Relaxed structures from a DFT study of the (10-15) twin boundary in WC-type WC

They can include metastable forms and reference structures, such as a clean host or a free molecule. Learned potentials proposed many of the starting structures, and made any amorphous part.

One form of the boundary (42 C and 42 W atoms), relaxed in r2SCAN:
84
Lattice="2.9127 0 0 -1.4563 12.927 0 0 0 23.6066" pbc="T T T"
C 1.456 5.094 0.217
W 1.456 11.986 0.364
C 0 7.562 0.698
W 1.456 1.504 0.953
C 1.456 10.063 1.274
W 0 3.971 1.432
W 1.456 6.428 1.925
C 0 12.473 1.969
W 0 8.886 2.406
C 0 2.007 2.531
C 1.456 4.532 2.998
W 1.456 11.337 3.222
C 0 6.945 3.448
W 1.456 0.851 3.75
C 1.456 9.337 3.828
W 0 3.466 4.195
W 1.456 5.948 4.733
C 0 11.863 4.835
W 0 8.375 5.078
C 1.456 4.088 5.689
W 1.456 2.072 6.157
C 1.456 9.24 6.246
C 0 6.639 6.369
W 1.456 12.607 6.376
C 1.456 4.155 7.12
W 0 10.245 7.25
C 0 1.598 7.61
W 1.456 7.705 7.692
C 0 12.152 8.101
W 0 5.259 8.206
W 1.456 2.758 8.798
C 1.456 9.689 8.797
W 0 0.315 9.348
C 0 7.227 9.257
C 1.456 4.726 9.756
W 0 10.821 9.962
C 0 2.248 10.353
W 1.456 8.344 10.459
W 0 5.872 10.96
C 0 12.75 10.952
W 1.456 3.392 11.525
C 1.456 10.303 11.53
C 0 7.834 12.021
W 0 0.941 12.167
C 1.456 5.365 12.502
W 0 11.424 12.756
C 0 2.864 13.078
W 1.456 8.956 13.235
W 0 6.499 13.728
C 1.456 0.454 13.772
W 1.456 4.041 14.209
C 1.456 10.92 14.334
C 0 8.395 14.801
W 0 1.59 15.025
C 1.456 5.982 15.251
C 0 3.59 15.631
W 0 12.076 15.553
W 1.456 9.461 15.998
W 0 6.979 16.536
C 1.456 1.064 16.638
W 1.456 4.552 16.882
C 0 8.839 17.492
C 0 3.687 18.05
W 0 10.855 17.961
W 0 0.32 18.179
C 1.456 6.288 18.172
C 0 8.772 18.923
W 1.456 2.682 19.053
C 1.456 11.329 19.413
W 0 5.222 19.495
C 1.456 0.775 19.905
W 1.456 7.668 20.009
C 0 3.238 20.6
W 0 10.169 20.602
C 1.456 5.701 21.06
W 1.456 12.612 21.151
C 0 8.201 21.559
W 1.456 2.106 21.765
C 1.456 10.679 22.157
W 0 4.583 22.262
C 1.456 0.177 22.755
W 1.456 7.055 22.764
C 0 2.624 23.334
W 0 9.535 23.328

One form of the boundary (42 C and 42 W atoms), relaxed in r2SCAN:
84
Lattice="2.9127 0 0 -1.4563 12.927 0 0 0 23.512" pbc="T T T"
C 2.184 3.605 0.261
W -0.728 10.448 0.303
C 0.728 6.001 0.852
W 0.728 12.898 0.856
C -0.728 8.511 1.304
W 0.728 2.438 1.415
C 0.728 10.995 1.873
W 2.184 4.865 2.146
C 0.728 0.495 2.395
W 0.728 7.343 2.515
C 2.184 2.889 2.885
W -0.728 9.899 3.054
W 0.728 12.393 3.643
C 0.728 5.353 3.831
C -0.728 7.875 3.889
W 0.728 1.873 4.106
C 0.728 10.551 4.578
W 0.728 8.582 5.163
C 0.728 0.095 5.27
W 2.184 6.161 5.317
W 0.728 3.801 5.957
C 0.728 10.584 6.042
W 2.184 1.212 6.502
C -0.728 8.074 6.62
C 0.728 5.677 6.955
W -0.728 11.703 7.113
C 2.184 3.201 7.449
W 0.728 9.237 7.758
C 0.728 0.752 8.077
W -0.728 6.759 8.251
W 0.728 4.32 8.732
C 0.728 11.197 8.68
W 2.184 1.88 9.274
C -0.728 8.71 9.293
C 0.728 6.264 9.793
W -0.728 12.335 9.851
C 2.184 3.816 10.297
W 0.728 9.856 10.462
C 0.728 1.356 10.843
W -0.728 7.403 11.051
C 0.728 11.82 11.413
W 0.728 4.947 11.534
C -0.728 9.322 12.017
W 2.184 2.479 12.059
W 0.728 0.029 12.612
C 0.728 6.926 12.608
C 2.184 4.416 13.06
W 0.728 10.489 13.171
C 0.728 1.932 13.629
W -0.728 8.062 13.902
C 0.728 12.432 14.151
W 0.728 5.584 14.271
C -0.728 10.038 14.641
W 2.184 3.029 14.81
W 0.728 0.535 15.399
C 2.184 5.052 15.645
C 0.728 7.574 15.587
W 0.728 11.054 15.862
C 0.728 2.376 16.334
W 0.728 4.345 16.919
C 0.728 12.832 17.026
W -0.728 6.766 17.073
W 0.728 9.126 17.713
C 0.728 2.343 17.798
W -0.728 11.715 18.258
C 2.184 4.853 18.376
C 0.728 7.25 18.711
W 2.184 1.224 18.869
C -0.728 9.726 19.205
W 0.728 3.69 19.514
C 0.728 12.175 19.833
W 2.184 6.168 20.007
C 0.728 1.73 20.436
W 0.728 8.607 20.488
C 2.184 4.217 21.049
W -0.728 11.047 21.03
C 0.728 6.663 21.549
W 2.184 0.592 21.607
C -0.728 9.111 22.053
W 0.728 3.071 22.218
C 0.728 11.571 22.599
W 2.184 5.524 22.807
C 0.728 1.107 23.169
W 0.728 7.98 23.29

One form of the boundary (46 C and 46 W atoms), relaxed in r2SCAN:
92
Lattice="2.9127 0 0 -1.4563 12.927 0 0 0 26.2402" pbc="T T T"
C 1.456 5.092 0.228
W 1.456 11.978 0.297
W 1.456 1.524 0.848
C 0 7.54 0.803
C 1.456 10.009 1.316
W 0 3.967 1.425
C 0 12.513 1.836
W 1.456 6.421 2.023
C 0 1.986 2.425
W 0 8.876 2.552
C 1.456 4.47 3.021
W 1.456 11.349 3.011
W 1.456 0.872 3.58
C 0 6.972 3.625
C 1.456 9.417 4.09
W 0 3.27 4.18
C 0 11.882 4.438
W 1.456 5.867 4.82
W 0 8.406 5.379
C 1.456 3.663 5.684
W 1.456 10.898 5.72
C 0 6.532 6.346
W 0 4.534 6.914
C 0 11.725 6.929
C 1.456 9.107 7.022
W 1.456 2.158 7.377
C 0 6.59 7.818
W 1.456 12.722 7.989
C 1.456 4.074 8.431
W 0 10.164 8.386
C 0 1.699 8.941
W 1.456 7.713 8.932
C 0 12.13 9.52
W 0 5.257 9.577
C 1.456 9.669 9.977
W 1.456 2.798 10.148
C 0 7.208 10.526
W 0 0.343 10.696
C 1.456 4.759 11.143
W 0 10.783 11.185
C 0 2.3 11.699
W 1.456 8.336 11.736
C 0 12.739 12.236
W 0 5.892 12.342
C 1.456 10.275 12.772
W 1.456 3.434 12.9
C 0 7.835 13.348
W 0 0.949 13.417
C 1.456 5.387 13.923
W 0 11.403 13.968
C 0 2.918 14.436
W 1.456 8.96 14.545
C 1.456 0.414 14.956
W 0 6.506 15.143
C 1.456 10.941 15.545
W 1.456 4.052 15.672
W 0 1.578 16.131
C 0 8.457 16.141
C 1.456 5.955 16.745
W 0 12.055 16.7
C 0 3.51 17.21
W 1.456 9.657 17.3
C 1.456 1.045 17.558
W 0 7.06 17.94
W 1.456 4.521 18.499
W 0 2.029 18.84
C 0 9.264 18.804
C 1.456 6.395 19.466
C 1.456 1.202 20.05
W 1.456 8.393 20.034
C 0 3.821 20.143
W 0 10.769 20.497
C 1.456 6.337 20.939
W 0 0.205 21.109
W 1.456 2.764 21.506
C 0 8.853 21.551
W 0 5.214 22.052
C 1.456 11.228 22.061
C 1.456 0.797 22.64
W 1.456 7.67 22.697
C 0 3.258 23.097
W 0 10.129 23.268
C 1.456 5.719 23.647
W 1.456 12.584 23.817
W 1.456 2.144 24.305
C 0 8.168 24.263
C 1.456 10.627 24.819
W 0 4.591 24.856
C 1.456 0.188 25.356
W 1.456 7.035 25.462
C 0 2.652 25.892
W 0 9.493 26.02

One form of the boundary (94 C and 94 W atoms), relaxed in r2SCAN:
188
Lattice="5.8253 0 0 -1.4563 12.927 0 0 0 26.4556" pbc="T T T"
C 1.471 5.148 0.229
C 4.377 5.147 0.23
W 1.465 12.006 0.313
W 4.378 12.007 0.312
W 1.468 1.571 0.813
W 4.383 1.57 0.821
C 0.01 7.585 0.827
C 2.922 7.586 0.828
W 0.017 4.036 1.419
W 2.927 4.018 1.425
C 1.463 10.041 1.36
C 4.376 10.052 1.363
C 0.005 12.519 1.824
C 2.916 12.523 1.841
W 1.468 6.465 2.045
W 4.379 6.473 2.042
C 2.933 2.043 2.399
C 0.016 2.1 2.358
W 0.006 8.919 2.597
W 2.922 8.921 2.599
C 1.473 4.513 3.047
C 4.392 4.533 3.007
W 1.461 11.388 3.053
W 4.378 11.42 3.072
W 1.415 0.941 3.499
W 4.434 0.927 3.517
C 0.013 6.996 3.667
C 2.918 6.995 3.657
C 1.457 9.43 4.14
C 4.377 9.452 4.146
W -0.015 3.32 4.155
W 2.992 3.317 4.177
C 2.902 11.951 4.538
C 0.063 11.949 4.572
W 1.461 5.888 4.852
W 4.376 5.854 4.864
C 1.514 2.046 5.319
W -0.007 8.378 5.434
W 2.919 8.382 5.429
W 2.942 0.533 5.559
C 4.382 3.676 5.728
C 1.469 3.468 5.787
W 1.444 10.789 5.811
W 4.368 10.864 5.802
C 0.002 6.511 6.418
C 2.911 6.512 6.419
W 0.009 4.489 7.006
W 2.913 4.512 7.015
C 2.904 11.714 7.011
C 1.463 9.031 7.134
C 4.357 9.064 7.097
C -0.034 11.616 7.078
W 1.439 2.121 7.536
W 4.371 2.125 7.513
C -0.004 6.543 7.895
C 2.907 6.558 7.898
W 4.35 12.676 8.108
W 1.43 12.649 8.155
C 1.456 4.048 8.546
C 4.364 4.055 8.519
W -0.017 10.101 8.498
W 2.896 10.108 8.468
W 1.449 7.661 9.033
W 4.362 7.664 9.029
C -0.008 1.652 9.093
C 2.912 1.651 9.067
C 2.906 12.09 9.641
W -0.008 5.217 9.681
W 2.905 5.221 9.683
C -0.021 12.091 9.652
C 1.449 9.615 10.081
C 4.353 9.618 10.081
W 1.447 2.765 10.287
W 4.359 2.764 10.274
C -0.009 7.159 10.631
C 2.904 7.161 10.633
W -0.011 0.303 10.818
W 2.901 0.299 10.827
C 1.448 4.72 11.261
C 4.361 4.718 11.262
W -0.012 10.732 11.292
W 2.901 10.732 11.283
C -0.012 2.263 11.831
C 2.905 2.265 11.829
W 1.446 8.284 11.843
W 4.359 8.282 11.839
C -0.012 12.702 12.352
C 2.903 12.704 12.35
W -0.009 5.844 12.459
W 2.904 5.844 12.463
C 1.445 10.223 12.873
C 4.358 10.22 12.863
W 1.446 3.395 13.036
W 4.362 3.395 13.035
W -0.009 0.92 13.54
W 2.904 0.922 13.541
C -0.008 7.78 13.457
C 2.898 7.779 13.456
W -0.014 11.357 14.049
W 2.901 11.356 14.041
C 1.447 5.341 14.055
C 4.359 5.342 14.055
C -0.007 2.875 14.591
C 2.906 2.886 14.588
W 4.352 8.891 14.646
W 1.442 8.909 14.653
C 1.453 0.404 15.069
C 4.364 0.408 15.052
W -0.01 6.454 15.27
W 2.901 6.462 15.273
C 4.353 10.827 15.586
C 1.436 10.884 15.627
W 1.447 4.006 15.827
W 4.363 4.008 15.825
C -0.023 8.394 16.235
W -0.009 1.507 16.3
W 2.908 1.539 16.281
C 2.896 8.414 16.274
W -0.065 12 16.745
W 2.954 11.986 16.727
C 1.451 5.932 16.885
C 4.356 5.931 16.895
C -0.008 3.475 17.374
C 2.912 3.497 17.368
W 1.377 9.61 17.404
W 4.384 9.607 17.383
C 1.467 0.976 17.765
C 4.306 0.978 17.8
W 2.908 7.039 18.08
W -0.007 7.073 18.092
C 2.855 10.881 18.547
W 1.45 4.545 18.657
W 4.376 4.549 18.662
W 1.427 12.394 18.787
W 0.001 2.063 19.03
W 2.925 2.138 19.038
C -0.013 9.252 18.956
C 2.9 9.459 19.015
C 1.458 6.415 19.646
C 4.367 6.417 19.646
C 1.465 1.213 20.238
W 1.456 8.415 20.243
W 4.36 8.438 20.234
C 4.403 1.311 20.306
C 0.012 3.863 20.325
C 2.906 3.896 20.361
W -0.002 10.802 20.741
W 2.93 10.806 20.764
C 1.462 6.369 21.126
C 4.373 6.384 21.123
W 0.019 0.251 21.336
W 2.939 0.278 21.382
W 1.473 2.819 21.696
W 4.386 2.826 21.726
C 0.005 8.872 21.746
C 2.913 8.879 21.774
W 0.007 5.263 22.256
W 2.92 5.266 22.261
C 1.457 11.276 22.294
C 4.377 11.275 22.32
C 1.463 0.837 22.869
C 4.39 0.836 22.88
W 1.464 7.706 22.911
W 4.377 7.71 22.909
C 0.016 3.309 23.308
C 2.92 3.312 23.309
W 0.01 10.163 23.502
W 2.922 10.162 23.515
C 1.465 5.766 23.861
C 4.377 5.768 23.859
W 4.38 12.624 24.046
W 1.468 12.628 24.055
W 1.468 2.195 24.511
W 4.381 2.195 24.52
C 0.008 8.209 24.49
C 2.921 8.207 24.489
W 0.01 4.645 25.067
W 2.923 4.643 25.07
C 1.464 10.662 25.057
C 4.381 10.664 25.059
C 1.466 0.223 25.578
C 4.381 0.225 25.58
W 1.465 7.083 25.691
W 4.378 7.083 25.687
C 0.011 2.707 26.091
C 2.924 2.704 26.101
W 0.007 9.532 26.262
W 2.923 9.532 26.264

The cleaved cell (46 C and 46 W atoms, net moment 1 μB), relaxed in r2SCAN:
92
Lattice="2.9127 0 0 -1.4563 12.927 0 0 0 39.2402" pbc="T T F"
C 0.001 11.573 6.581
W 1.457 2.365 7.093
W 1.457 12.688 7.47
C 0.001 6.723 7.673
C 1.457 4.063 8.063
W 0.001 10.242 8.056
C 0.001 1.685 8.542
W 1.457 7.764 8.564
W 0.001 5.226 9.087
C 0.001 12.15 9.087
C 1.457 9.732 9.613
W 1.457 2.79 9.766
C 0.001 7.217 10.2
W 0.001 0.337 10.274
C 1.457 4.762 10.727
W 0.001 10.808 10.817
C 0.001 2.3 11.307
W 1.457 8.353 11.368
C 0.001 12.754 11.835
W 0.001 5.889 11.918
C 1.457 10.289 12.395
W 1.457 3.438 12.497
W 0.001 0.96 13.017
C 0.001 7.84 12.967
C 1.457 5.393 13.521
W 0.001 11.419 13.583
C 0.001 2.925 14.037
W 1.457 8.971 14.161
C 1.457 0.428 14.562
W 0.001 6.51 14.739
C 1.457 10.953 15.159
W 1.457 4.059 15.271
W 0.001 1.591 15.734
C 0.001 8.466 15.753
C 1.457 5.962 16.348
W 0.001 12.068 16.312
C 0.001 3.519 16.813
W 1.457 9.667 16.91
C 1.457 1.058 17.162
W 0.001 7.066 17.543
W 1.457 4.527 18.101
W 0.001 2.035 18.445
C 0.001 9.273 18.411
C 1.457 6.402 19.067
W 1.457 8.398 19.638
C 1.457 1.203 19.654
C 0.001 3.822 19.745
W 0.001 10.774 20.105
C 1.457 6.34 20.538
W 0.001 0.208 20.719
W 1.457 2.762 21.112
C 0.001 8.858 21.155
W 0.001 5.215 21.651
C 1.457 11.231 21.671
C 1.457 0.793 22.25
W 1.457 7.675 22.297
C 0.001 3.254 22.699
W 0.001 10.134 22.876
C 1.457 5.721 23.239
W 1.457 12.584 23.432
W 1.457 2.138 23.914
C 0.001 8.178 23.862
C 1.457 10.633 24.433
W 0.001 4.587 24.451
C 1.457 0.183 24.975
W 1.457 7.04 25.051
C 0.001 2.641 25.493
W 0.001 9.502 25.628
C 1.457 5.086 26.044
W 1.457 11.977 26.166
C 0.001 7.554 26.622
W 1.457 1.512 26.705
C 1.457 10.019 27.18
W 0.001 3.955 27.251
C 0.001 12.503 27.729
W 1.457 6.421 27.822
C 0.001 1.989 28.278
W 0.001 8.893 28.396
C 1.457 4.465 28.821
W 1.457 11.365 28.907
C 0.001 6.944 29.374
W 1.457 0.873 29.463
W 0.001 3.273 30.019
C 1.457 9.419 29.954
C 0.001 11.865 30.44
W 1.457 5.803 30.561
W 0.001 8.268 31.202
C 1.457 3.721 31.525
W 1.457 10.809 31.611
C 0.001 6.374 32.084
C 1.457 9.116 32.484
W 0.001 4.567 32.659

The cleaved cell (46 C and 46 W atoms, net moment 0.7 μB), relaxed in r2SCAN:
92
Lattice="2.9127 0 0 -1.4563 12.927 0 0 0 39.2402" pbc="T T F"
W 1.457 10.486 6.098
C 0.001 11.733 6.775
C 1.457 9.113 7.399
W 1.457 2.273 7.608
W 1.457 12.734 7.973
C 0.001 6.63 8.168
W 0.001 10.255 8.544
C 1.457 4.02 8.556
W 1.457 7.744 8.998
C 0.001 1.665 9.053
W 0.001 5.2 9.592
C 0.001 12.162 9.562
C 1.457 9.703 10.117
W 1.457 2.782 10.27
C 0.001 7.211 10.665
W 0.001 0.332 10.768
C 1.457 4.748 11.227
W 0.001 10.804 11.298
C 0.001 2.294 11.81
W 1.457 8.334 11.838
C 0.001 12.746 12.326
W 0.001 5.879 12.409
C 1.457 10.279 12.878
W 1.457 3.429 12.996
C 0.001 7.829 13.447
W 0.001 0.948 13.51
C 1.457 5.385 14.012
W 0.001 11.406 14.067
C 0.001 2.916 14.535
W 1.457 8.958 14.639
C 1.457 0.416 15.053
W 0.001 6.503 15.227
C 1.457 10.943 15.643
W 1.457 4.051 15.765
W 0.001 1.58 16.228
C 0.001 8.458 16.235
C 1.457 5.956 16.838
W 0.001 12.057 16.798
C 0.001 3.512 17.307
W 1.457 9.659 17.393
C 1.457 1.045 17.657
W 0.001 7.063 18.03
W 1.457 4.522 18.593
W 0.001 2.029 18.939
C 0.001 9.276 18.897
C 1.457 6.405 19.552
W 1.457 8.404 20.122
C 1.457 1.199 20.15
C 0.001 3.819 20.236
W 0.001 10.779 20.601
C 1.457 6.344 21.022
W 0.001 0.21 21.219
W 1.457 2.762 21.605
C 0.001 8.868 21.643
W 0.001 5.217 22.133
C 1.457 11.237 22.169
C 1.457 0.795 22.749
W 1.457 7.682 22.78
C 0.001 3.256 23.188
W 0.001 10.142 23.372
C 1.457 5.726 23.72
W 1.457 12.587 23.939
C 0.001 8.185 24.344
W 1.457 2.14 24.407
W 0.001 4.593 24.929
C 1.457 10.646 24.936
C 1.457 0.182 25.483
W 1.457 7.045 25.524
C 0.001 2.649 25.983
W 0.001 9.514 26.12
C 1.457 5.092 26.517
W 1.457 11.982 26.698
C 0.001 7.55 27.091
W 1.457 1.524 27.2
W 0.001 3.975 27.731
C 1.457 10.033 27.671
C 0.001 12.498 28.248
W 1.457 6.418 28.283
C 0.001 2.029 28.749
W 0.001 8.877 28.848
C 1.457 4.489 29.308
W 1.457 11.329 29.53
C 0.001 6.957 29.847
W 1.457 0.963 29.95
C 1.457 9.306 30.369
W 0.001 3.332 30.52
C 0.001 12.098 30.773
W 1.457 5.843 31.047
W 0.001 8.225 31.516
C 1.457 3.777 32.023
C 0.001 6.481 32.598
W 0.001 4.652 33.142
